Relaxed point defects in Sr2AlGe3 (P3m1)

Each is one defect in a periodic cell, named by the atoms that it adds and removes. Nearby atoms may have rearranged, and its site needn't be the most stable one. Unless it was free, the lattice is the bulk crystal's, which may come from another functional.

One Sr vacancy (Al9Ge27Sr17), relaxed in r2SCAN:
53
Lattice="6.3166 -3.6469 -10.0122 0 7.2937 -10.0122 0 0 30.0366" pbc="T T T"
Ge 4.235 2.445 -12.073
Al 4.203 2.426 -7.378
Sr 4.222 -0.045 -5.083
Sr 2.072 3.679 -5.083
Ge 4.282 -2.472 -3.096
Ge 0 4.945 -3.096
Ge 2.1 1.213 -3.041
Ge 2.141 -1.236 -2.108
Ge 4.206 2.428 -2.092
Ge 0 2.472 -2.108
Sr 4.217 0.001 -0.067
Sr 2.11 3.652 -0.067
Ge 4.19 -2.419 2.282
Ge 2.126 1.228 2.295
Ge 0 4.838 2.282
Al 2.067 -1.193 2.42
Al 0 2.387 2.42
Al 4.228 2.441 2.566
Sr 4.166 0.013 4.929
Sr 2.095 3.601 4.929
Ge 2.034 1.174 6.916
Ge 4.191 -2.42 6.989
Ge 0 4.839 6.989
Ge 4.175 2.411 7.904
Ge 2.081 -1.202 7.951
Ge 0 2.403 7.951
Sr 4.209 -0.006 9.945
Sr 2.099 3.648 9.945
Sr 0 0 10.022
Ge 4.209 -2.43 12.194
Ge 0 4.86 12.194
Ge 2.127 1.228 12.294
Al 4.249 2.453 12.432
Al 2.114 -1.22 12.647
Al 0 2.441 12.647
Sr 4.245 0.032 14.941
Sr 2.15 3.66 14.941
Sr 0 0 14.976
Ge 4.216 -2.434 16.984
Ge 2.126 1.227 17.001
Ge 0 4.869 16.984
Ge 2.111 -1.219 17.932
Ge 0 2.437 17.932
Sr 0 0 19.952
Sr 4.207 0.005 19.957
Sr 2.107 3.641 19.957
Ge 2.107 1.217 22.206
Ge 4.19 -2.419 22.319
Ge 0 4.839 22.319
Al 2.088 -1.206 22.59
Al 0 2.411 22.59
Sr 0 0 24.94
Sr 0 0 29.874

One Al vacancy (Al8Ge27Sr18), relaxed in r2SCAN:
53
Lattice="6.3166 -3.6469 -10.0122 0 7.2937 -10.0122 0 0 30.0366" pbc="T T T"
Ge 4.216 2.422 -12.093
Sr 4.257 -0.026 -9.998
Ge 4.187 4.849 -7.651
Al 4.29 2.41 -7.581
Sr 4.252 -0.024 -5.185
Sr 2.114 3.652 -5.131
Ge 2.119 1.208 -3.065
Ge 0 4.878 -3.065
Ge 4.216 -2.429 -3.031
Ge 2.1 -1.207 -2.081
Ge 0 2.431 -2.112
Ge 4.201 2.431 -2.081
Ge 2.1 6.069 -2.081
Sr 4.197 0.008 -0.014
Sr 0 0.053 0.015
Sr 2.06 3.62 0.015
Sr 0 7.277 -0.014
Al 2.126 -1.137 2.431
Ge 1.948 1.306 2.415
Al 4.153 2.374 2.431
Ge 0 4.681 2.415
Ge 4.187 4.848 2.393
Al 2.027 6.056 2.431
Sr 0 0.048 4.827
Sr 2.064 3.623 4.827
Sr 4.199 0.007 4.885
Sr 0 7.28 4.885
Ge 4.198 4.855 6.947
Ge 4.212 -2.431 6.976
Ge 2.101 1.218 6.981
Ge 0 4.857 6.981
Ge 0 2.431 7.949
Ge 4.216 2.44 7.931
Sr 4.204 0.004 9.98
Sr 2.12 3.655 9.998
Sr 0 7.285 9.98
Ge 2.129 1.202 12.373
Al 4.19 2.51 12.443
Ge 0 4.89 12.373
Al 2.164 6.021 12.443
Al 0 2.431 12.514
Sr 4.203 0.005 14.894
Sr 2.118 3.654 14.897
Sr 0 7.284 14.894
Ge 2.104 1.216 16.988
Ge 0 4.861 16.988
Ge 2.116 -1.216 17.943
Ge 0 2.431 17.949
Sr 2.113 3.651 19.993
Ge 4.368 -2.341 22.44
Ge 2.13 1.202 22.418
Ge 0 4.891 22.418
Al 0 2.431 22.479

One Ge vacancy (Al9Ge26Sr18), relaxed in r2SCAN:
53
Lattice="6.3166 -3.6469 -10.0122 0 7.2937 -10.0122 0 0 30.0366" pbc="T T T"
Ge 4.212 2.432 -12.103
Al 4.207 2.429 -7.455
Sr 4.245 -0.019 -5.079
Sr 2.106 3.686 -5.079
Sr 6.302 3.639 -5.036
Ge 4.188 -2.387 -2.974
Ge 2.106 1.216 -3.033
Ge 6.266 1.213 -2.974
Ge 0.027 4.82 -2.974
Ge 4.184 4.82 -2.974
Ge 2.106 -1.213 -2.056
Ge 0.002 2.43 -2.056
Ge 4.209 2.43 -2.056
Sr 4.313 -0.059 -0.169
Sr 2.106 3.764 -0.169
Ge 4.206 -2.424 2.337
Al 2.106 -1.189 2.311
Ge 6.308 1.216 2.337
Al 0.023 2.418 2.311
Al 4.188 2.418 2.311
Ge 0.004 4.855 2.337
Ge 4.207 4.855 2.337
Ge 2.106 1.216 2.749
Sr 6.283 3.627 4.933
Sr 0.002 0.001 5.032
Sr 4.209 0.001 5.032
Sr 2.106 3.644 5.032
Ge 2.106 -1.052 7.588
Ge 0.141 2.35 7.588
Ge 4.07 2.35 7.588
Ge 6.315 -1.215 7.921
Ge 2.106 6.077 7.921
Sr 6.215 3.588 9.843
Sr 0.019 0.011 9.88
Sr 4.192 0.011 9.88
Sr 2.106 3.625 9.88
Ge 2.106 1.216 12.211
Al 2.106 -1.207 12.571
Al 0.007 2.427 12.571
Al 4.204 2.427 12.571
Sr 4.226 -0.008 14.988
Sr 2.106 3.664 14.988
Ge 4.261 -2.433 17.05
Ge 2.106 1.216 16.998
Ge 0.023 4.907 17.05
Sr 0.008 0.005 19.959
Sr 4.203 0.005 19.959
Sr 2.106 3.638 19.959
Ge 2.106 1.216 22.259
Ge 4.219 -2.431 22.361
Ge 0.005 4.869 22.361
Al 2.106 -1.212 22.581
Al 0.004 2.429 22.581
